Relaxed structures from a DFT study of AsH3 adsorbed on Ru(0001), with a quarter layer of O in hcp hollows (2×2)

They can include metastable forms and reference structures, such as a clean host or a free molecule. Learned potentials proposed many of the starting structures, and made any amorphous part.

A slab (AsH3O4Ru64), relaxed in r2SCAN+rVV10 with the first 32 atoms held:
72
Lattice="10.788 0 0 -5.394 9.3427 0 0 0 24" pbc="T T F"
Ru 0 1.557 5
Ru 2.697 1.557 5
Ru 5.394 1.557 5
Ru 8.091 1.557 5
Ru -1.349 3.893 5
Ru 1.349 3.893 5
Ru 4.045 3.893 5
Ru 6.743 3.893 5
Ru -2.697 6.229 5
Ru 0 6.229 5
Ru 2.697 6.229 5
Ru 5.394 6.229 5
Ru -4.045 8.564 5
Ru -1.349 8.564 5
Ru 1.349 8.564 5
Ru 4.045 8.564 5
Ru 1.349 0.779 7.126
Ru 4.045 0.779 7.126
Ru 6.743 0.779 7.126
Ru 9.44 0.779 7.126
Ru 0 3.114 7.126
Ru 2.697 3.114 7.126
Ru 5.394 3.114 7.126
Ru 8.091 3.114 7.126
Ru -1.349 5.45 7.126
Ru 1.349 5.45 7.126
Ru 4.045 5.45 7.126
Ru 6.743 5.45 7.126
Ru -2.697 7.786 7.126
Ru 0 7.786 7.126
Ru 2.697 7.786 7.126
Ru 5.394 7.786 7.126
Ru 0.008 1.555 9.213
Ru 5.4 1.554 9.213
Ru -2.69 6.225 9.218
Ru 2.704 6.223 9.213
Ru 2.702 1.523 9.266
Ru 8.096 1.528 9.27
Ru -1.32 3.902 9.274
Ru 1.319 3.91 9.263
Ru 4.077 3.906 9.266
Ru 6.719 3.906 9.271
Ru 0.006 6.2 9.274
Ru 5.398 6.2 9.274
Ru -4.019 8.575 9.275
Ru -1.372 8.579 9.271
Ru 1.376 8.575 9.269
Ru 4.022 8.578 9.267
Ru 2.697 3.115 11.31
Ru 8.091 3.114 11.266
Ru 0 7.787 11.266
Ru 5.393 7.786 11.265
Ru 1.426 0.722 11.36
Ru 3.976 0.726 11.358
Ru 6.829 0.729 11.36
Ru 9.36 0.734 11.359
Ru -0.008 3.199 11.359
Ru 5.405 3.2 11.358
Ru -1.264 5.401 11.363
Ru 1.271 5.415 11.359
Ru 4.133 5.411 11.36
Ru 6.667 5.406 11.364
Ru -2.697 7.872 11.364
Ru 2.697 7.877 11.359
O -0.006 1.546 12.497
O 5.411 1.547 12.496
O -2.689 6.224 12.496
O 2.705 6.239 12.497
As 2.701 3.112 13.75
H 1.565 2.435 14.47
H 3.856 2.462 14.466
H 2.686 4.434 14.47

A slab (AsH3O4Ru64), relaxed in r2SCAN+rVV10 with the first 32 atoms held:
72
Lattice="10.788 0 0 -5.394 9.3427 0 0 0 24" pbc="T T F"
Ru 0 1.557 5
Ru 2.697 1.557 5
Ru 5.394 1.557 5
Ru 8.091 1.557 5
Ru -1.349 3.893 5
Ru 1.349 3.893 5
Ru 4.045 3.893 5
Ru 6.743 3.893 5
Ru -2.697 6.229 5
Ru 0 6.229 5
Ru 2.697 6.229 5
Ru 5.394 6.229 5
Ru -4.045 8.564 5
Ru -1.349 8.564 5
Ru 1.349 8.564 5
Ru 4.045 8.564 5
Ru 1.349 0.779 7.126
Ru 4.045 0.779 7.126
Ru 6.743 0.779 7.126
Ru 9.44 0.779 7.126
Ru 0 3.114 7.126
Ru 2.697 3.114 7.126
Ru 5.394 3.114 7.126
Ru 8.091 3.114 7.126
Ru -1.349 5.45 7.126
Ru 1.349 5.45 7.126
Ru 4.045 5.45 7.126
Ru 6.743 5.45 7.126
Ru -2.697 7.786 7.126
Ru 0 7.786 7.126
Ru 2.697 7.786 7.126
Ru 5.394 7.786 7.126
Ru 0.004 1.555 9.213
Ru 5.405 1.55 9.221
Ru -1.322 3.905 9.247
Ru -2.691 6.228 9.209
Ru 0.005 6.203 9.248
Ru 2.701 6.23 9.216
Ru 2.711 1.53 9.258
Ru 8.102 1.529 9.265
Ru 1.326 3.905 9.255
Ru 4.074 3.896 9.252
Ru 6.724 3.909 9.25
Ru 5.403 6.197 9.257
Ru -4.023 8.574 9.254
Ru -1.371 8.576 9.261
Ru 1.378 8.573 9.272
Ru 4.029 8.572 9.26
Ru 2.703 3.115 11.248
Ru 8.096 3.138 11.271
Ru 0.008 3.213 11.34
Ru 5.399 3.193 11.345
Ru -1.254 5.402 11.344
Ru 1.268 5.399 11.341
Ru -0.011 7.771 11.277
Ru 5.397 7.802 11.348
Ru 1.446 0.742 11.351
Ru 3.966 0.728 11.355
Ru 6.766 0.769 11.397
Ru 4.108 5.367 11.366
Ru 6.701 5.386 11.38
Ru -2.694 7.869 11.353
Ru 9.428 0.783 11.476
Ru 2.688 7.801 11.478
H 8.163 1.648 12.422
H 5.477 6.367 12.402
H 1.305 8.483 12.422
O 5.314 1.599 12.516
O 0.168 1.673 12.534
O 2.663 6.037 12.543
O -2.631 6.219 12.494
As 4.18 8.525 13.291

A slab (AsH3O4Ru64), relaxed in rev-vdW-DF2 with the first 32 atoms held:
72
Lattice="10.8452 0 0 -5.4226 9.3922 0 0 0 24.1272" pbc="T T F"
Ru 0 1.565 5.027
Ru 2.711 1.565 5.027
Ru 5.423 1.565 5.027
Ru 8.134 1.565 5.027
Ru -1.356 3.914 5.027
Ru 1.356 3.914 5.027
Ru 4.066 3.914 5.027
Ru 6.779 3.914 5.027
Ru -2.711 6.262 5.027
Ru 0 6.262 5.027
Ru 2.711 6.262 5.027
Ru 5.423 6.262 5.027
Ru -4.066 8.609 5.027
Ru -1.356 8.609 5.027
Ru 1.356 8.609 5.027
Ru 4.066 8.609 5.027
Ru 1.356 0.783 7.164
Ru 4.066 0.783 7.164
Ru 6.779 0.783 7.164
Ru 9.49 0.783 7.164
Ru 0 3.131 7.164
Ru 2.711 3.131 7.164
Ru 5.423 3.131 7.164
Ru 8.134 3.131 7.164
Ru -1.356 5.479 7.164
Ru 1.356 5.479 7.164
Ru 4.066 5.479 7.164
Ru 6.779 5.479 7.164
Ru -2.711 7.827 7.164
Ru 0 7.827 7.164
Ru 2.711 7.827 7.164
Ru 5.423 7.827 7.164
Ru 2.715 1.533 9.313
Ru 8.138 1.539 9.316
Ru 0.007 1.563 9.264
Ru 5.428 1.562 9.264
Ru -1.33 3.923 9.321
Ru 1.328 3.93 9.31
Ru 4.097 3.926 9.313
Ru 6.755 3.926 9.318
Ru 0.005 6.235 9.321
Ru 5.426 6.235 9.321
Ru -2.705 6.258 9.269
Ru 2.717 6.257 9.264
Ru -4.043 8.62 9.321
Ru -1.378 8.623 9.318
Ru 1.381 8.62 9.316
Ru 4.045 8.623 9.314
Ru 8.133 3.131 11.328
Ru 0 7.828 11.328
Ru 5.422 7.827 11.328
Ru 1.431 0.727 11.419
Ru 4 0.732 11.416
Ru 6.863 0.734 11.42
Ru 9.413 0.74 11.419
Ru 2.711 3.131 11.37
Ru -0.01 3.213 11.417
Ru 5.433 3.215 11.416
Ru -1.273 5.431 11.423
Ru 1.279 5.447 11.417
Ru 4.153 5.442 11.419
Ru 6.704 5.437 11.422
Ru -2.712 7.912 11.423
Ru 2.71 7.915 11.419
O -0.004 1.555 12.565
O 5.438 1.557 12.563
O -2.704 6.257 12.562
O 2.719 6.271 12.565
As 2.72 3.13 13.832
H 1.565 2.464 14.564
H 3.877 2.462 14.557
H 2.723 4.466 14.56

A slab (AsH3O4Ru64), relaxed in vdW-DF2 with the first 32 atoms held:
72
Lattice="11.1785 0 0 -5.5893 9.6809 0 0 0 24.8688" pbc="T T F"
Ru 0 1.613 5.181
Ru 2.795 1.613 5.181
Ru 5.589 1.613 5.181
Ru 8.384 1.613 5.181
Ru -1.398 4.034 5.181
Ru 1.398 4.034 5.181
Ru 4.191 4.034 5.181
Ru 6.987 4.034 5.181
Ru -2.795 6.455 5.181
Ru 0 6.455 5.181
Ru 2.795 6.455 5.181
Ru 5.589 6.455 5.181
Ru -4.191 8.874 5.181
Ru -1.398 8.874 5.181
Ru 1.398 8.874 5.181
Ru 4.191 8.874 5.181
Ru 1.398 0.807 7.384
Ru 4.191 0.807 7.384
Ru 6.987 0.807 7.384
Ru 9.782 0.807 7.384
Ru 0 3.227 7.384
Ru 2.795 3.227 7.384
Ru 5.589 3.227 7.384
Ru 8.384 3.227 7.384
Ru -1.398 5.647 7.384
Ru 1.398 5.647 7.384
Ru 4.191 5.647 7.384
Ru 6.987 5.647 7.384
Ru -2.795 8.068 7.384
Ru 0 8.068 7.384
Ru 2.795 8.068 7.384
Ru 5.589 8.068 7.384
Ru 0.007 1.611 9.54
Ru 5.594 1.611 9.54
Ru 2.8 6.449 9.54
Ru -2.789 6.451 9.543
Ru 2.799 1.581 9.609
Ru 8.389 1.58 9.606
Ru -1.366 4.046 9.609
Ru 1.369 4.05 9.605
Ru 4.223 4.047 9.609
Ru 6.959 4.049 9.605
Ru 0.005 6.421 9.609
Ru 5.593 6.422 9.609
Ru -4.162 8.888 9.609
Ru -1.424 8.891 9.605
Ru 1.429 8.887 9.606
Ru 4.165 8.89 9.602
Ru 2.794 3.228 11.735
Ru 8.383 3.227 11.667
Ru 0 8.068 11.667
Ru 5.588 8.068 11.667
Ru 1.487 0.739 11.772
Ru 4.112 0.744 11.768
Ru 7.086 0.749 11.777
Ru 9.691 0.755 11.775
Ru -0.013 3.326 11.769
Ru 5.604 3.328 11.769
Ru -1.301 5.592 11.777
Ru 1.305 5.609 11.769
Ru 4.296 5.604 11.771
Ru 6.901 5.598 11.776
Ru -2.795 8.166 11.776
Ru 2.794 8.172 11.775
O -0.001 1.605 12.904
O 5.603 1.605 12.903
O -2.787 6.449 12.905
O 2.803 6.459 12.904
As 2.799 3.224 14.316
H 3.944 2.546 15.058
H 1.64 2.567 15.058
H 2.81 4.553 15.061

A slab (AsH3O4Ru64), relaxed in RPBE with the first 32 atoms held:
72
Lattice="10.939 0 0 -5.4695 9.4735 0 0 0 24.336" pbc="T T F"
Ru 0 1.579 5.07
Ru 2.735 1.579 5.07
Ru 5.47 1.579 5.07
Ru 8.204 1.579 5.07
Ru -1.368 3.947 5.07
Ru 1.368 3.947 5.07
Ru 4.102 3.947 5.07
Ru 6.837 3.947 5.07
Ru -2.735 6.316 5.07
Ru 0 6.316 5.07
Ru 2.735 6.316 5.07
Ru 5.469 6.316 5.07
Ru -4.102 8.684 5.07
Ru -1.368 8.684 5.07
Ru 1.368 8.684 5.07
Ru 4.102 8.684 5.07
Ru 1.368 0.79 7.226
Ru 4.102 0.79 7.226
Ru 6.837 0.79 7.226
Ru 9.572 0.79 7.226
Ru 0 3.158 7.226
Ru 2.735 3.158 7.226
Ru 5.469 3.158 7.226
Ru 8.204 3.158 7.226
Ru -1.368 5.526 7.226
Ru 1.368 5.526 7.226
Ru 4.102 5.526 7.226
Ru 6.837 5.526 7.226
Ru -2.735 7.895 7.226
Ru 0 7.895 7.226
Ru 2.735 7.895 7.226
Ru 5.47 7.895 7.226
Ru 0.008 1.577 9.339
Ru 5.474 1.576 9.339
Ru -2.728 6.312 9.344
Ru 2.741 6.31 9.339
Ru 2.739 1.548 9.402
Ru 8.209 1.55 9.397
Ru -1.338 3.958 9.403
Ru 1.34 3.963 9.399
Ru 4.131 3.959 9.402
Ru 6.811 3.961 9.4
Ru 0.006 6.286 9.403
Ru 5.473 6.286 9.403
Ru -4.075 8.696 9.403
Ru -1.392 8.7 9.4
Ru 1.395 8.696 9.397
Ru 4.078 8.698 9.395
Ru 8.204 3.158 11.418
Ru 0 7.895 11.418
Ru 5.469 7.895 11.418
Ru 1.443 0.732 11.517
Ru 4.034 0.737 11.515
Ru 6.924 0.739 11.514
Ru 9.491 0.745 11.513
Ru -0.011 3.242 11.516
Ru 2.735 3.159 11.488
Ru 5.482 3.244 11.515
Ru -1.284 5.479 11.519
Ru 1.289 5.494 11.515
Ru 4.19 5.489 11.517
Ru 6.762 5.484 11.519
Ru -2.735 7.981 11.519
Ru 2.734 7.987 11.512
O -0.012 1.564 12.669
O 5.493 1.566 12.668
O -2.728 6.312 12.671
O 2.742 6.334 12.668
As 2.738 3.157 13.989
H 1.598 2.484 14.739
H 3.894 2.508 14.738
H 2.724 4.485 14.733

A slab (AsH3O4Ru64), relaxed in rev-vdW-DF2 with the first 32 atoms held:
72
Lattice="10.8452 0 0 -5.4226 9.3922 0 0 0 24.1272" pbc="T T F"
Ru 0 1.565 5.027
Ru 2.711 1.565 5.027
Ru 5.423 1.565 5.027
Ru 8.134 1.565 5.027
Ru -1.356 3.914 5.027
Ru 1.356 3.914 5.027
Ru 4.066 3.914 5.027
Ru 6.779 3.914 5.027
Ru -2.711 6.262 5.027
Ru 0 6.262 5.027
Ru 2.711 6.262 5.027
Ru 5.423 6.262 5.027
Ru -4.066 8.609 5.027
Ru -1.356 8.609 5.027
Ru 1.356 8.609 5.027
Ru 4.066 8.609 5.027
Ru 1.356 0.783 7.164
Ru 4.066 0.783 7.164
Ru 6.779 0.783 7.164
Ru 9.49 0.783 7.164
Ru 0 3.131 7.164
Ru 2.711 3.131 7.164
Ru 5.423 3.131 7.164
Ru 8.134 3.131 7.164
Ru -1.356 5.479 7.164
Ru 1.356 5.479 7.164
Ru 4.066 5.479 7.164
Ru 6.779 5.479 7.164
Ru -2.711 7.827 7.164
Ru 0 7.827 7.164
Ru 2.711 7.827 7.164
Ru 5.423 7.827 7.164
Ru 2.724 1.541 9.306
Ru 8.145 1.54 9.311
Ru 0.004 1.563 9.264
Ru 5.433 1.559 9.27
Ru -1.331 3.924 9.295
Ru 1.335 3.924 9.304
Ru 4.094 3.916 9.3
Ru 6.762 3.928 9.298
Ru 0.004 6.238 9.297
Ru 5.431 6.232 9.304
Ru -2.706 6.261 9.26
Ru 2.715 6.263 9.266
Ru -4.045 8.619 9.301
Ru -1.377 8.621 9.309
Ru 1.383 8.617 9.318
Ru 4.053 8.617 9.309
Ru 2.717 3.132 11.311
Ru 8.138 3.155 11.333
Ru -0.011 7.812 11.339
Ru 1.451 0.746 11.41
Ru 3.99 0.735 11.414
Ru 0.006 3.226 11.401
Ru 5.426 3.208 11.405
Ru -1.262 5.431 11.404
Ru 1.277 5.43 11.402
Ru 4.127 5.398 11.425
Ru 6.739 5.417 11.439
Ru 5.426 7.843 11.406
Ru -2.708 7.909 11.413
Ru 6.799 0.775 11.455
Ru 9.478 0.785 11.529
Ru 2.702 7.843 11.53
H 8.2 1.657 12.487
H 5.498 6.39 12.467
H 1.308 8.534 12.486
O 5.341 1.609 12.586
O 0.165 1.676 12.601
O 2.678 6.075 12.611
O -2.645 6.254 12.56
As 4.199 8.572 13.366

A slab (AsH3O4Ru64), relaxed in vdW-DF2 with the first 32 atoms held:
72
Lattice="11.1785 0 0 -5.5893 9.6809 0 0 0 24.8688" pbc="T T F"
Ru 0 1.613 5.181
Ru 2.795 1.613 5.181
Ru 5.589 1.613 5.181
Ru 8.384 1.613 5.181
Ru -1.398 4.034 5.181
Ru 1.398 4.034 5.181
Ru 4.191 4.034 5.181
Ru 6.987 4.034 5.181
Ru -2.795 6.455 5.181
Ru 0 6.455 5.181
Ru 2.795 6.455 5.181
Ru 5.589 6.455 5.181
Ru -4.191 8.874 5.181
Ru -1.398 8.874 5.181
Ru 1.398 8.874 5.181
Ru 4.191 8.874 5.181
Ru 1.398 0.807 7.384
Ru 4.191 0.807 7.384
Ru 6.987 0.807 7.384
Ru 9.782 0.807 7.384
Ru 0 3.227 7.384
Ru 2.795 3.227 7.384
Ru 5.589 3.227 7.384
Ru 8.384 3.227 7.384
Ru -1.398 5.647 7.384
Ru 1.398 5.647 7.384
Ru 4.191 5.647 7.384
Ru 6.987 5.647 7.384
Ru -2.795 8.068 7.384
Ru 0 8.068 7.384
Ru 2.795 8.068 7.384
Ru 5.589 8.068 7.384
Ru 0.003 1.61 9.542
Ru 5.601 1.606 9.547
Ru -2.789 6.453 9.536
Ru 2.8 6.458 9.545
Ru 2.808 1.584 9.591
Ru 8.396 1.585 9.594
Ru -1.368 4.048 9.584
Ru 1.373 4.046 9.588
Ru 4.224 4.038 9.585
Ru 6.968 4.055 9.583
Ru 0.004 6.426 9.585
Ru 5.6 6.422 9.592
Ru -4.168 8.884 9.592
Ru -1.424 8.887 9.595
Ru 1.43 8.884 9.601
Ru 4.176 8.884 9.599
Ru 2.804 3.228 11.645
Ru 8.389 3.253 11.674
Ru -0.008 8.052 11.679
Ru 1.51 0.764 11.761
Ru 4.099 0.751 11.765
Ru 7.026 0.79 11.803
Ru 0.01 3.34 11.752
Ru 5.595 3.32 11.754
Ru 4.266 5.549 11.775
Ru -1.287 5.592 11.757
Ru 1.305 5.588 11.752
Ru 6.94 5.572 11.799
Ru 5.589 8.091 11.771
Ru -2.788 8.166 11.767
Ru 9.758 0.8 11.904
Ru 2.79 8.1 11.905
H 8.47 1.751 12.831
H 5.698 6.608 12.803
H 1.329 8.755 12.831
O 0.18 1.735 12.945
O 5.51 1.655 12.918
O -2.718 6.449 12.904
O 2.76 6.249 12.952
As 4.341 8.835 13.783

A slab (AsH3O4Ru64), relaxed in RPBE with the first 32 atoms held:
72
Lattice="10.939 0 0 -5.4695 9.4735 0 0 0 24.336" pbc="T T F"
Ru 0 1.579 5.07
Ru 2.735 1.579 5.07
Ru 5.47 1.579 5.07
Ru 8.204 1.579 5.07
Ru -1.368 3.947 5.07
Ru 1.368 3.947 5.07
Ru 4.102 3.947 5.07
Ru 6.837 3.947 5.07
Ru -2.735 6.316 5.07
Ru 0 6.316 5.07
Ru 2.735 6.316 5.07
Ru 5.469 6.316 5.07
Ru -4.102 8.684 5.07
Ru -1.368 8.684 5.07
Ru 1.368 8.684 5.07
Ru 4.102 8.684 5.07
Ru 1.368 0.79 7.226
Ru 4.102 0.79 7.226
Ru 6.837 0.79 7.226
Ru 9.572 0.79 7.226
Ru 0 3.158 7.226
Ru 2.735 3.158 7.226
Ru 5.469 3.158 7.226
Ru 8.204 3.158 7.226
Ru -1.368 5.526 7.226
Ru 1.368 5.526 7.226
Ru 4.102 5.526 7.226
Ru 6.837 5.526 7.226
Ru -2.735 7.895 7.226
Ru 0 7.895 7.226
Ru 2.735 7.895 7.226
Ru 5.47 7.895 7.226
Ru 0.005 1.577 9.339
Ru 5.481 1.572 9.346
Ru -2.729 6.315 9.336
Ru 2.739 6.317 9.341
Ru 2.747 1.552 9.388
Ru 8.215 1.551 9.393
Ru -1.341 3.959 9.377
Ru 1.343 3.959 9.384
Ru 4.131 3.951 9.382
Ru 6.818 3.964 9.38
Ru 0.004 6.29 9.378
Ru 5.477 6.285 9.385
Ru -4.079 8.694 9.384
Ru -1.391 8.697 9.39
Ru 1.397 8.694 9.399
Ru 4.086 8.692 9.39
Ru 2.74 3.16 11.401
Ru 8.208 3.181 11.425
Ru -0.01 7.88 11.431
Ru 4.023 0.742 11.511
Ru 1.464 0.754 11.508
Ru 5.473 3.236 11.502
Ru 0.008 3.256 11.496
Ru 4.162 5.444 11.524
Ru -1.273 5.478 11.5
Ru 1.287 5.475 11.498
Ru 6.796 5.465 11.538
Ru 5.469 7.912 11.505
Ru -2.731 7.979 11.51
Ru 6.855 0.784 11.557
Ru 9.562 0.793 11.636
Ru 2.725 7.908 11.638
H 5.545 6.446 12.549
H 8.27 1.662 12.569
H 1.327 8.612 12.568
O 5.381 1.627 12.695
O 0.174 1.701 12.711
O 2.695 6.116 12.72
O -2.663 6.307 12.668
As 4.235 8.644 13.475
